Relaxed crystal structures

Li2AuGa2 (R-3m), relaxed in r2SCAN:
{"group": "R-3m", "cell": {"a": 4.333, "c": 13.635}, "sites": [["Li", "6c", 0, 0, 0.2013], ["Au", "3a", 0, 0, 0], ["Ga", "6c", 0, 0, 0.4037]]}

LiAu8 (I4/mmm), relaxed in r2SCAN:
{"group": "I4/mmm", "cell": {"a": 8.644, "c": 4.103}, "sites": [["Li", "2a", 0, 0, 0], ["Au", "8h", 0.3376, 0.3376, 0], ["Au", "8i", 0.3289, 0, 0]]}

LiBa4Au2 (R-3m), relaxed in r2SCAN:
{"group": "R-3m", "cell": {"a": 4.745, "c": 50.987}, "sites": [["Li", "3a", 0, 0, 0], ["Ba", "6c", 0, 0, 0.3891], ["Ba", "6c", 0, 0, 0.126], ["Au", "6c", 0, 0, 0.2422]]}

LiBa2Au (R3m), relaxed in r2SCAN:
{"group": "R3m", "cell": {"a": 4.694, "c": 25.271}, "sites": [["Ba", "3a", 0, 0, 0.0854], ["Ba", "3a", 0, 0, 0.9118], ["Au", "3a", 0, 0, 0.3317], ["Li", "3a", 0, 0, 0.6652]]}

LiBa5Au (P-6m2), relaxed in r2SCAN:
{"group": "P-6m2", "cell": {"a": 4.661, "c": 19.21}, "sites": [["Au", "1c", "1/3", "2/3", 0], ["Li", "1e", "2/3", "1/3", 0], ["Ba", "2g", 0, 0, 0.116], ["Ba", "2h", "1/3", "2/3", 0.3135], ["Ba", "1b", 0, 0, 0.5]]}

LiBa4Au2 (P3m1), relaxed in r2SCAN:
{"group": "P3m1", "cell": {"a": 4.734, "c": 16.061}, "sites": [["Au", "1b", "1/3", "2/3", 0], ["Li", "1c", "2/3", "1/3", 0.0001], ["Ba", "1a", 0, 0, 0.1358], ["Ba", "1a", 0, 0, 0.8649], ["Ba", "1b", "1/3", "2/3", 0.3885], ["Ba", "1c", "2/3", "1/3", 0.6101], ["Au", "1a", 0, 0, 0.4996]]}

Ba2AuGa (R3m), relaxed in r2SCAN:
{"group": "R3m", "cell": {"a": 4.67, "c": 26.316}, "sites": [["Ba", "3a", 0, 0, 0.0854], ["Ba", "3a", 0, 0, 0.926], ["Au", "3a", 0, 0, 0.3391], ["Ga", "3a", 0, 0, 0.6723]]}

LiRa5Au (P-6m2), relaxed in r2SCAN:
{"group": "P-6m2", "cell": {"a": 4.729, "c": 20.417}, "sites": [["Au", "1c", "1/3", "2/3", 0], ["Li", "1e", "2/3", "1/3", 0], ["Ra", "2g", 0, 0, 0.1129], ["Ra", "2h", "1/3", "2/3", 0.3108], ["Ra", "1b", 0, 0, 0.5]]}

LiRa3Au (P-6m2), relaxed in r2SCAN:
{"group": "P-6m2", "cell": {"a": 4.741, "c": 12.679}, "sites": [["Au", "1c", "1/3", "2/3", 0], ["Li", "1e", "2/3", "1/3", 0], ["Ra", "2g", 0, 0, 0.1816], ["Ra", "1d", "1/3", "2/3", 0.5]]}

LiBa2Au (Amm2), relaxed in r2SCAN:
{"group": "Amm2", "cell": {"a": 4.794, "b": 4.798, "c": 12.904}, "sites": [["Ba", "2a", 0, 0, 0.138], ["Au", "2a", 0, 0, 0.4419], ["Ba", "2b", 0.5, 0, 0.8586], ["Li", "2b", 0.5, 0, 0.545]]}

LiBa2Au (P63/mmc), relaxed in r2SCAN:
{"group": "P6_3/mmc", "cell": {"a": 4.69, "c": 16.851}, "sites": [["Ba", "4f", "1/3", "2/3", 0.1197], ["Li", "2b", 0, 0, 0.25], ["Au", "2d", "1/3", "2/3", 0.75]]}
